Relaxed structures: P-3m1 SrMg2Bi2(10-11) on P-3m1 TiS2(0001)

3 cells of SrMg2Bi2(10-11) on 13 of TiS2(0001), with [11-2-3] along [5-4-10]; the film is strained by +4.8% and −2.9% in the plane and −0.2% along its normal. The learned potential PET-MAD placed the film on the substrate, for up to three pairs of terminations. DFT then relaxed up to 6 Å on each side of the interface, with the rest of the substrate held and the rest of the film rigid, and the same atoms of each slab alone.

The strained slab of P-3m1 SrMg2Bi2(10-11) alone (36 Bi, 36 Mg and 18 Sr atoms), relaxed in r2SCAN+rVV10:
90
Lattice="-1.7061 8.8651 0 -13.6487 -5.9101 0 0 0 33.6" pbc="T T F"
Mg -10.791 4.629 6.977
Mg -6.242 6.599 6.977
Mg -1.693 8.569 6.977
Bi -12.451 2.335 7.215
Bi -7.901 4.305 7.215
Bi -3.352 6.275 7.215
Sr -13.624 -0.764 7.69
Sr -9.074 1.206 7.69
Sr -4.524 3.176 7.69
Bi -10.307 -1.85 7.806
Bi -5.757 0.12 7.806
Bi -1.208 2.09 7.806
Mg -11.963 -4.108 8.704
Mg -7.413 -2.138 8.704
Mg -2.864 -0.168 8.704
Mg -12.243 2.031 10.17
Mg -7.693 4.001 10.17
Mg -3.144 5.971 10.17
Bi -13.888 -0.27 10.982
Bi -9.338 1.7 10.982
Bi -4.789 3.67 10.982
Sr -10.525 -1.439 11.257
Sr -5.975 0.531 11.257
Sr -1.426 2.501 11.257
Bi -11.752 -4.547 11.588
Bi -7.202 -2.577 11.588
Bi -2.653 -0.607 11.588
Mg -15.108 2.03 12.361
Mg -10.558 4 12.361
Mg -6.008 5.97 12.361
Mg -13.672 -0.659 13.888
Mg -9.123 1.311 13.888
Mg -4.573 3.281 13.888
Bi -10.772 -0.977 14.66
Bi -6.223 0.993 14.66
Bi -1.673 2.963 14.66
Sr -11.971 -4.102 14.961
Sr -7.422 -2.132 14.961
Sr -2.872 -0.162 14.961
Bi -14.877 1.639 15.262
Bi -10.328 3.61 15.262
Bi -5.778 5.58 15.262
Mg -11.977 1.321 16.035
Mg -7.428 3.291 16.035
Mg -2.878 5.261 16.035
Mg -10.542 -1.367 17.562
Mg -5.993 0.603 17.562
Mg -1.443 2.573 17.562
Bi -12.191 -3.655 18.334
Bi -7.642 -1.685 18.334
Bi -3.092 0.285 18.334
Sr -15.097 2.085 18.635
Sr -10.547 4.055 18.635
Sr -5.998 6.025 18.635
Bi -11.747 0.931 18.935
Bi -7.198 2.901 18.935
Bi -2.648 4.871 18.935
Mg -13.397 -1.357 19.709
Mg -8.847 0.613 19.709
Mg -4.298 2.583 19.709
Mg -11.961 -4.045 21.235
Mg -7.412 -2.075 21.235
Mg -2.862 -0.105 21.235
Bi -10.767 4.501 22.008
Bi -6.218 6.472 22.008
Bi -1.668 8.441 22.008
Sr -11.967 1.376 22.308
Sr -7.417 3.346 22.308
Sr -2.868 5.317 22.308
Bi -13.174 -1.759 22.617
Bi -8.625 0.211 22.617
Bi -4.075 2.181 22.617
Mg -10.265 -2.092 23.445
Mg -5.716 -0.121 23.445
Mg -1.166 1.849 23.445
Mg -15.102 2.089 24.901
Mg -10.553 4.059 24.901
Mg -6.003 6.029 24.901
Bi -12.216 1.811 25.747
Bi -7.666 3.781 25.747
Bi -3.117 5.751 25.747
Sr -13.434 -1.248 25.935
Sr -8.884 0.722 25.935
Sr -4.335 2.692 25.935
Bi -10.05 -2.387 26.381
Bi -5.5 -0.417 26.381
Bi -0.951 1.553 26.381
Mg -11.715 -4.677 26.62
Mg -7.165 -2.707 26.62
Mg -2.615 -0.737 26.62
